Relaxed surfaces of CTi4As3 (P63/mmc)

Miller indices refer to the conventional cell with roughly a = 3.4 Å, c = 23.9 Å. A slab's termination, or an adsorbate's site, needn't be the most stable one. Unless it was free, the lattice is the bulk crystal's, which may come from another functional.

A (10-11) slab (24 As, 8 C and 32 Ti atoms, net moment 6.8 μB), relaxed in r2SCAN with the first 27 atoms held:
64
Lattice="3.3755 0 0 1.6878 24.9275 0 0 0 27.5573" pbc="T T F"
As 3.376 8.536 11.498
Ti 3.376 12.469 11.962
As 1.688 20.942 11.982
As 1.688 5.118 12.075
Ti 3.376 15.855 12.362
Ti 1.688 24.876 12.446
Ti 3.376 3.334 12.846
C 1.688 11.264 12.801
Ti 3.376 19.194 12.756
Ti 3.376 6.673 13.24
Ti 3.376 22.579 13.156
As 1.688 17.41 13.527
As 1.688 1.585 13.621
Ti 3.376 10.058 13.64
As 3.376 13.992 14.105
C 1.688 23.556 14.253
As 1.688 8.193 14.401
Ti 1.688 12.127 14.866
As 3.376 20.599 14.885
As 3.376 4.775 14.979
Ti 1.688 15.512 15.265
Ti 3.376 24.533 15.349
Ti 1.688 2.991 15.749
C 3.376 10.921 15.704
Ti 1.688 18.851 15.66
Ti 1.688 6.33 16.143
Ti 1.688 22.236 16.059
Ti 3.376 23.429 7.836
As 3.376 14.474 8.113
C 1.688 24.265 8.694
As 3.376 5.644 8.901
As 3.376 21.201 8.867
Ti 1.688 12.79 9.314
Ti 1.688 15.938 9.337
Ti 1.688 0.278 9.837
Ti 1.688 3.97 9.884
Ti 1.688 19.586 9.898
C 3.376 11.624 10.057
Ti 1.688 6.906 10.343
As 3.376 17.672 10.36
Ti 1.688 22.876 10.361
As 3.376 2.138 10.492
Ti 1.688 10.414 10.906
As 1.688 14.354 11.233
C 3.376 23.876 11.442
Ti 1.688 9.692 16.42
As 3.376 1.289 16.525
As 3.376 17.054 16.452
C 3.376 23.304 17.036
As 1.688 13.717 17.238
As 3.376 7.802 17.254
Ti 3.376 11.738 17.601
As 1.688 20.103 17.977
Ti 1.688 24.251 18.035
As 1.688 4.393 18.203
Ti 3.376 15.353 18.275
C 1.688 10.521 18.399
Ti 3.376 18.324 18.616
Ti 3.376 2.421 18.736
Ti 3.376 9.362 19.148
Ti 3.376 6.195 19.156
As 1.688 0.719 19.576
As 1.688 16.678 19.674
As 1.688 7.67 20.349

A (10-12) slab (24 As, 8 C and 32 Ti atoms, net moment 7 μB), relaxed in r2SCAN:
64
Lattice="3.3755 0 0 0 25.4365 0 0 0 26.0801" pbc="T T F"
As 0 6.018 6.973
As 0 15.046 7.374
Ti 1.688 4.257 7.809
Ti 0 24.259 8.071
As 0 2.392 8.294
Ti 1.688 7.224 8.495
Ti 1.688 13.304 8.472
Ti 1.688 16.378 8.72
As 0 21.855 8.737
C 0 12.083 9.094
C 1.688 24.808 9.118
Ti 1.688 20.051 9.52
As 0 8.749 9.708
Ti 1.688 10.783 9.725
As 0 18.053 9.818
As 1.688 5.302 10.075
Ti 0 0.258 10.293
As 1.688 14.667 10.531
Ti 1.688 23.248 10.53
Ti 0 3.45 10.669
Ti 0 12.7 11.151
Ti 0 6.677 11.43
As 1.688 1.767 11.501
C 1.688 11.375 11.714
C 0 24.105 11.709
Ti 0 16.069 11.773
As 1.688 21.028 11.79
Ti 0 10.04 12.308
Ti 0 19.17 12.256
As 1.688 8.057 12.71
Ti 1.688 24.965 12.9
As 0 4.64 13.004
As 1.688 17.437 13.076
Ti 0 22.549 13.18
As 0 14.02 13.37
Ti 1.688 2.906 13.824
Ti 1.688 12.037 13.772
As 0 1.049 14.29
Ti 1.688 6.008 14.307
C 0 10.702 14.366
C 1.688 23.409 14.372
As 0 20.31 14.579
Ti 1.688 15.399 14.651
Ti 1.688 9.377 14.929
Ti 1.688 18.626 15.411
As 0 7.41 15.549
Ti 0 24.265 15.55
Ti 1.688 21.819 15.787
As 0 16.775 16.005
As 1.688 4.024 16.262
Ti 0 11.294 16.355
As 1.688 13.328 16.372
Ti 0 2.025 16.56
C 1.688 9.994 16.986
C 0 22.705 16.962
As 1.688 0.222 17.343
Ti 0 5.699 17.36
Ti 0 8.773 17.608
Ti 0 14.853 17.585
As 1.688 19.684 17.786
Ti 1.688 23.254 18.009
Ti 0 17.82 18.272
As 1.688 7.031 18.706
As 1.688 16.059 19.107

A (10-13) slab (24 As, 8 C and 32 Ti atoms, net moment 9.6 μB), relaxed in r2SCAN with the first 26 atoms held:
64
Lattice="3.3755 0 0 1.6878 26.263 0 0 0 26.5109" pbc="T T F"
Ti 1.688 0.019 11.059
As 1.688 18.359 11.354
C 3.376 21.382 11.391
As 1.688 24.405 11.428
Ti 3.376 16.482 11.723
As 3.376 11.111 11.887
As 1.688 14.572 12.08
Ti 1.688 3.188 12.182
Ti 1.688 9.124 12.217
Ti 1.688 22.093 12.676
C 3.376 7.763 12.769
Ti 3.376 19.696 12.861
Ti 1.688 6.401 13.32
Ti 1.688 12.337 13.356
As 1.688 0.953 13.458
As 3.376 4.414 13.65
Ti 1.688 25.306 13.815
As 3.376 17.383 14.109
C 1.688 20.406 14.146
As 3.376 23.429 14.184
Ti 1.688 15.506 14.478
As 1.688 10.135 14.643
As 3.376 13.596 14.835
Ti 3.376 2.212 14.937
Ti 3.376 8.148 14.973
Ti 3.376 21.116 15.432
As 1.688 2.981 7.62
Ti 3.376 21.799 7.765
Ti 3.376 1.145 8.302
As 3.376 19.387 8.29
As 3.376 25.522 8.529
C 1.688 22.293 8.851
As 1.688 12.011 9.021
Ti 1.688 17.576 9.009
As 3.376 15.7 9.159
Ti 3.376 3.987 9.265
Ti 3.376 10.063 9.695
Ti 3.376 23.072 10.091
C 1.688 8.731 10.16
Ti 1.688 20.625 10.173
Ti 3.376 13.322 10.402
As 1.688 5.36 10.633
As 3.376 1.939 10.682
Ti 3.376 7.369 10.707
C 1.688 6.791 15.445
Ti 1.688 18.708 15.45
Ti 3.376 5.421 15.932
Ti 3.376 11.372 16.216
As 1.688 3.416 16.332
Ti 3.376 24.216 16.542
As 1.688 26.202 16.479
C 3.376 19.474 16.71
As 1.688 16.352 16.998
Ti 3.376 14.486 17.145
As 1.688 22.405 17.255
Ti 1.688 7.131 17.502
As 3.376 9.083 17.57
Ti 1.688 1.438 17.832
Ti 1.688 19.967 17.789
As 1.688 12.65 17.852
C 3.376 5.78 18.051
Ti 1.688 4.501 18.529
Ti 1.688 10.411 18.829
As 3.376 2.592 19.344
